Relaxed point defects in In5SnSb3Te (P1)

Each is one defect in a periodic cell, named by the atoms that it adds and removes. Nearby atoms may have rearranged, and its site needn't be the most stable one. Unless it was free, the lattice is the bulk crystal's, which may come from another functional.

One interstitial Cd atom (CdIn50Sb30Sn10Te10, charge +2), relaxed in r2SCAN+rVV10:
101
Lattice="-6.5511 -14.6709 -0.003 -3.2763 -7.2907 14.6324 -13.0968 7.3082 -7.3228" pbc="T T T"
In -16.497 -4.349 -5.838
In -13.244 2.962 -5.826
Sn -18.059 -6.546 -5.223
Sn -14.771 0.746 -5.19
In -13.183 -1.415 -4.495
In -16.549 -8.711 -4.377
Sb -14.754 -3.64 -3.731
Sb -11.503 3.675 -3.711
In -13.2 -5.903 -3.115
In -9.914 1.428 -3.083
Sb -11.583 -0.705 -2.27
Sb -14.836 -8.039 -2.241
In -19.679 -10.154 -1.571
In -13.12 -10.16 -1.556
In -16.399 -2.838 -1.602
In -9.848 -2.808 -1.594
Te -8.275 -12.403 -0.813
Te -18.088 -5.082 -0.813
Te -11.533 -5.079 -0.838
Te -4.991 -5.075 -0.808
Te -14.818 2.26 -0.813
Te -8.266 2.26 -0.806
In -6.586 -14.653 0.007
In -16.399 -7.334 0.004
In -9.838 -7.328 0.011
In -3.286 -7.319 0.015
In -13.102 0.022 -0.012
In -6.576 0.012 0.004
Sb -4.986 -9.484 0.648
Sb -8.253 -2.174 0.633
Sb -1.705 -2.16 0.646
Sb -14.831 -2.118 0.629
Sb -18.084 -9.505 0.651
Sb -11.527 -9.494 0.66
In -13.352 -4.398 1.321
In -16.497 -11.687 1.469
In -9.942 -11.674 1.479
In -6.664 -4.341 1.475
Sn -11.46 -13.92 2.083
Sn -8.197 -6.554 2.105
Sn -11.528 0.807 2.128
Sn -14.797 -6.603 2.153
In -19.729 -8.739 2.821
In -13.165 -8.739 2.827
In -6.638 -8.738 2.819
In -16.476 -1.405 2.82
In -9.927 -1.366 2.751
In -3.328 -1.4 2.832
Sb -11.584 -3.655 3.544
Sb -8.208 -10.958 3.592
Sb -14.794 -10.926 3.596
Sb -4.908 -3.626 3.57
In -19.759 -13.202 4.216
In -6.636 -13.22 4.226
In -13.076 -13.072 4.161
In -9.936 -5.959 4.175
In -16.493 -5.881 4.222
In -3.353 -5.892 4.231
Sb -14.792 -15.286 5.008
Sb -5.025 -8.03 5.036
Sb -14.89 -0.648 5.04
Sb -8.301 -15.347 5.059
Sb -18.145 -8.019 5.052
Sb -11.598 -8.048 5.076
In -9.834 -10.142 5.73
In -13.258 -2.809 5.737
In -6.457 -2.767 5.737
In -16.406 -10.11 5.754
Cd -9.902 -2.858 5.752
Te -18.112 -12.365 6.487
Te -11.533 -12.385 6.525
Te -14.848 -5.087 6.518
Te -8.208 -5.09 6.537
In -9.81 -14.629 7.331
In -16.378 -14.543 7.338
In -13.118 -7.31 7.333
In -6.46 -7.459 7.378
Sb -11.506 -16.788 7.997
Sb -14.809 -9.474 7.973
Sb -8.276 -9.508 7.979
Sb -11.59 -2.094 7.986
In -6.674 -11.683 8.805
In -13.224 -11.645 8.809
In -3.391 -4.325 8.796
In -9.97 -4.336 8.892
Sn -14.737 -13.872 9.469
Sn -8.218 -13.878 9.464
Sn -11.515 -6.558 9.453
Sn -4.938 -6.513 9.478
In -13.165 -16.043 10.16
In -9.9 -8.704 10.154
Sb -8.227 -18.253 10.913
Sb -14.749 -18.249 10.94
Sb -11.482 -10.925 10.912
Sb -4.949 -10.926 10.913
In -9.915 -13.19 11.544
In -6.656 -5.869 11.553
Sb -11.576 -15.323 12.385
Sb -8.312 -8.002 12.383
In -9.851 -17.443 13.061
In -6.577 -10.112 13.06

One interstitial Cd atom (CdIn50Sb30Sn10Te10), relaxed in r2SCAN+rVV10:
101
Lattice="-6.5511 -14.6709 -0.003 -3.2763 -7.2907 14.6324 -13.0968 7.3082 -7.3228" pbc="T T T"
In -13.265 2.963 -5.855
In -16.518 -4.367 -5.82
Sn -18.057 -6.587 -5.194
Sn -14.861 0.776 -5.196
In -16.462 -8.752 -4.506
In -13.248 -1.386 -4.518
Sb -11.499 3.693 -3.762
Sb -14.783 -3.624 -3.711
In -13.209 -5.885 -3.099
In -9.937 1.431 -3.111
Sb -14.867 -8.024 -2.279
Sb -11.644 -0.679 -2.292
In -19.629 -10.151 -1.592
In -13.117 -10.114 -1.582
In -16.42 -2.796 -1.573
In -9.911 -2.791 -1.648
Te -8.273 -12.409 -0.806
Te -18.101 -5.077 -0.817
Te -11.539 -5.065 -0.828
Te -5.021 -5.064 -0.802
Te -8.278 2.308 -0.841
Te -14.689 2.321 -0.615
In -6.577 -14.669 0.015
In -16.356 -7.295 0.005
In -9.819 -7.307 0.014
In -6.584 0.066 -0.024
In -13.073 -0.012 0.052
Sb -18.044 -9.472 0.613
Sb -1.74 -2.154 0.638
Sb -8.397 -2.003 0.578
Sb -11.522 -9.481 0.653
Sb -5.001 -9.465 0.705
Sb -14.818 -2.149 0.652
In -10.016 -11.73 1.448
In -16.502 -11.677 1.465
In -13.208 -4.322 1.463
In -6.846 -4.16 1.472
Sn -11.531 -13.935 2.12
Sn -8.198 -6.551 2.148
Cd -5.022 -6.559 2.125
Sn -14.719 -6.54 2.102
Sn -11.496 0.804 2.167
In -19.768 -8.758 2.726
In -13.176 -8.729 2.825
In -16.47 -1.4 2.827
In -3.376 -1.416 2.83
In -6.811 -8.914 2.916
In -9.933 -1.36 2.867
Sb -14.744 -10.968 3.567
Sb -11.487 -3.609 3.595
Sb -4.961 -3.646 3.598
Sb -8.36 -11.135 3.657
In -6.645 -13.299 4.248
In -19.769 -13.205 4.23
In -13.197 -13.233 4.213
In -16.442 -5.864 4.158
In -9.919 -5.88 4.237
In -3.247 -5.816 4.438
Sb -18.056 -8.071 4.873
Sb -5.06 -8 5.036
Sb -14.857 -15.357 5.072
Sb -8.333 -15.405 5.075
Sb -11.591 -8.022 5.065
Sb -14.871 -0.686 5.055
In -16.379 -10.167 5.702
In -13.135 -2.801 5.734
In -9.908 -10.161 5.793
In -6.571 -2.797 5.753
Te -18.11 -12.381 6.511
Te -11.601 -12.404 6.529
Te -14.845 -5.06 6.488
Te -8.282 -5.045 6.525
In -19.529 -7.38 7.154
In -16.398 -14.635 7.33
In -9.86 -14.638 7.33
In -13.133 -7.299 7.324
In -6.572 -7.301 7.325
Sb -11.549 -16.807 7.987
Sb -14.854 -9.454 7.957
Sb -8.272 -9.47 7.973
Sb -11.541 -2.141 7.96
In -6.692 -11.663 8.794
In -13.281 -11.645 8.807
In -9.971 -4.328 8.81
In -3.429 -4.308 8.878
Sn -8.243 -13.864 9.439
Sn -11.513 -6.542 9.441
Sn -4.96 -6.542 9.45
Sn -14.793 -13.868 9.456
In -9.924 -8.704 10.143
In -13.204 -16.037 10.151
Sb -14.777 -18.262 10.913
Sb -11.507 -10.93 10.895
Sb -4.958 -10.928 10.907
Sb -8.236 -18.239 10.962
In -9.928 -13.19 11.54
In -6.65 -5.856 11.539
Sb -11.593 -15.326 12.374
Sb -8.321 -7.988 12.367
In -6.61 -10.12 13.046
In -9.856 -17.418 13.105

One interstitial Cd atom (CdIn50Sb30Sn10Te10, charge +1, atomic moments summing to 0.6 μB), relaxed in r2SCAN+rVV10:
101
Lattice="-6.5511 -14.6709 -0.003 -3.2763 -7.2907 14.6324 -13.0968 7.3082 -7.3228" pbc="T T T"
In -16.499 -4.388 -5.844
In -13.212 2.965 -5.837
Sn -18.046 -6.584 -5.193
Sn -14.749 0.744 -5.219
In -16.473 -8.752 -4.486
In -13.172 -1.425 -4.496
Sb -14.738 -3.661 -3.756
Sb -11.489 3.694 -3.718
In -13.19 -5.935 -3.119
In -9.936 1.423 -3.088
Sb -14.863 -8.05 -2.261
Sb -11.596 -0.707 -2.259
In -19.661 -10.158 -1.573
In -13.149 -10.172 -1.573
In -9.856 -2.815 -1.603
In -16.303 -2.966 -1.529
Te -8.269 -12.422 -0.818
Te -18.106 -5.124 -0.798
Te -11.566 -5.059 -0.827
Te -4.976 -5.086 -0.839
Te -8.282 2.245 -0.807
Te -14.807 2.259 -0.795
In -9.94 -7.371 -0.109
In -6.55 -14.656 0.009
In -16.378 -7.354 0.021
In -3.273 -7.324 -0.002
In -13.101 0.001 0.017
In -6.558 0.011 -0.001
Sb -4.959 -9.5 0.621
Sb -1.688 -2.165 0.627
Sb -8.286 -2.138 0.635
Sb -18.08 -9.509 0.658
Sb -11.565 -9.527 0.666
Sb -14.781 -2.169 0.685
In -6.687 -4.328 1.391
In -16.502 -11.693 1.487
In -9.938 -11.689 1.474
In -13.219 -4.37 1.501
Sn -8.268 -6.607 2.007
Sn -11.513 -13.874 2.119
Sn -14.77 -6.57 2.133
Sn -11.495 0.776 2.134
In -6.616 -8.793 2.79
In -19.725 -8.733 2.825
In -13.197 -8.738 2.839
In -16.452 -1.405 2.836
In -9.915 -1.392 2.823
In -3.284 -1.306 2.793
Sb -14.769 -10.958 3.597
Sb -8.224 -10.966 3.608
Sb -11.483 -3.609 3.6
Sb -4.904 -3.556 3.561
In -19.74 -13.221 4.218
In -13.191 -13.21 4.222
In -6.635 -13.224 4.217
In -16.462 -5.885 4.218
In -9.965 -5.907 4.188
In -3.302 -5.89 4.228
Cd -6.634 -5.848 4.279
Sb -14.875 -15.336 5.043
Sb -18.119 -8.021 5.047
Sb -8.292 -15.349 5.074
Sb -4.954 -8.119 5.082
Sb -11.589 -8.047 5.066
Sb -14.848 -0.685 5.056
In -16.399 -10.137 5.739
In -9.853 -10.148 5.749
In -13.129 -2.805 5.745
In -6.58 -2.743 5.764
Te -18.094 -12.39 6.5
Te -11.549 -12.396 6.51
Te -14.82 -5.059 6.503
Te -8.344 -5.027 6.596
In -16.395 -14.638 7.327
In -9.833 -14.633 7.329
In -13.115 -7.305 7.331
In -6.545 -7.341 7.369
Sb -11.515 -16.814 7.976
Sb -14.809 -9.477 7.96
Sb -8.264 -9.495 7.969
Sb -11.556 -2.119 7.973
In -13.231 -11.665 8.796
In -6.677 -11.67 8.816
In -3.39 -4.327 8.816
In -10.037 -4.298 8.9
Sn -14.762 -13.882 9.43
Sn -8.217 -13.88 9.446
Sn -11.519 -6.559 9.465
Sn -4.926 -6.532 9.465
In -13.196 -16.056 10.13
In -9.908 -8.711 10.142
Sb -14.769 -18.267 10.935
Sb -8.206 -18.26 10.916
Sb -11.49 -10.93 10.901
Sb -4.933 -10.931 10.914
In -9.92 -13.191 11.517
In -6.65 -5.868 11.538
Sb -11.565 -15.342 12.344
Sb -8.31 -8.003 12.37
In -6.569 -10.105 13.046
In -9.851 -17.461 13.05
